Relaxed structures: YAlTa2O8

In YAlTa2O8, every Y atom was replaced by Sc, Ti, V or La. Each began in the structure of YAlTa2O8, and the atoms and the lattice relaxed within its symmetry.

YAlTa2O8 (I-4), unstable to distortion according to a learned potential, relaxed in r2SCAN (VASP):
{"group": "I-4", "cell": {"a": 4.978, "c": 10.485}, "sites": [["Al", "2a", 0, 0, 0], ["O", "8g", 0.1673, 0.2193, 0.6592], ["O", "8g", 0.2099, 0.7538, 0.0782], ["Ta", "2b", 0, 0, 0.5], ["Ta", "2d", 0, 0.5, 0.75], ["Y", "2c", 0, 0.5, 0.25]]}

ScAlTa2O8 (I-4), unstable to distortion according to a learned potential, relaxed in r2SCAN (VASP):
{"group": "I-4", "cell": {"a": 4.885, "c": 10.283}, "sites": [["Al", "2a", 0, 0, 0], ["O", "8g", 0.188, 0.2113, 0.6622], ["O", "8g", 0.224, 0.7667, 0.0822], ["Sc", "2c", 0, 0.5, 0.25], ["Ta", "2b", 0, 0, 0.5], ["Ta", "2d", 0, 0.5, 0.75]]}

ScAlTa2O8 (I-4), unstable to distortion according to a learned potential, relaxed in PBEsol (VASP):
{"group": "I-4", "cell": {"a": 4.88, "c": 10.184}, "sites": [["Al", "2a", 0, 0, 0], ["O", "8g", 0.1914, 0.2094, 0.6612], ["O", "8g", 0.2271, 0.2306, 0.9157], ["Sc", "2c", 0, 0.5, 0.25], ["Ta", "2b", 0, 0, 0.5], ["Ta", "2d", 0, 0.5, 0.75]]}

TiAlTa2O8 (I-4), spin-polarized, unstable to distortion according to a learned potential, relaxed in PBEsol (VASP):
{"group": "I-4", "cell": {"a": 4.85, "c": 10.056}, "sites": [["Al", "2a", 0, 0, 0], ["O", "8g", 0.1878, 0.7923, 0.3361], ["O", "8g", 0.1922, 0.2622, 0.915], ["Ta", "2b", 0, 0, 0.5], ["Ta", "2d", 0, 0.5, 0.75], ["Ti", "2c", 0, 0.5, 0.25]]}

AlVTa2O8 (I-4), spin-polarized, unstable to distortion according to a learned potential, relaxed in PBEsol (VASP):
{"group": "I-4", "cell": {"a": 4.829, "c": 10.06}, "sites": [["Al", "2a", 0, 0, 0], ["O", "8g", 0.1915, 0.7909, 0.336], ["O", "8g", 0.1953, 0.262, 0.9156], ["Ta", "2b", 0, 0, 0.5], ["Ta", "2d", 0, 0.5, 0.75], ["V", "2c", 0, 0.5, 0.25]]}

LaAlTa2O8 (I-4), unstable to distortion according to a learned potential, relaxed in PBEsol (VASP):
{"group": "I-4", "cell": {"a": 5.058, "c": 10.71}, "sites": [["Al", "2a", 0, 0, 0], ["La", "2c", 0, 0.5, 0.25], ["O", "8g", 0.1516, 0.2236, 0.6572], ["O", "8g", 0.2099, 0.7508, 0.0728], ["Ta", "2b", 0, 0, 0.5], ["Ta", "2d", 0, 0.5, 0.75]]}

TiAlTa2O8 (I-4), held on the lattice of YAlTa2O8, spin-polarized, relaxed in r2SCAN (VASP):
{"group": "I-4", "cell": {"a": 4.978, "c": 10.484}, "sites": [["Al", "2a", 0, 0, 0], ["O", "8g", 0.1974, 0.1985, 0.6707], ["O", "8g", 0.2058, 0.2584, 0.924], ["Ta", "2b", 0, 0, 0.5], ["Ta", "2d", 0, 0.5, 0.75], ["Ti", "2c", 0, 0.5, 0.25]]}

TiAlTa2O8 (I-4), held on the lattice of YAlTa2O8, spin-polarized, relaxed in PBEsol (VASP):
{"group": "I-4", "cell": {"a": 4.97, "c": 10.383}, "sites": [["Al", "2a", 0, 0, 0], ["O", "8g", 0.1913, 0.7968, 0.3307], ["O", "8g", 0.1967, 0.2663, 0.9213], ["Ta", "2b", 0, 0, 0.5], ["Ta", "2d", 0, 0.5, 0.75], ["Ti", "2c", 0, 0.5, 0.25]]}
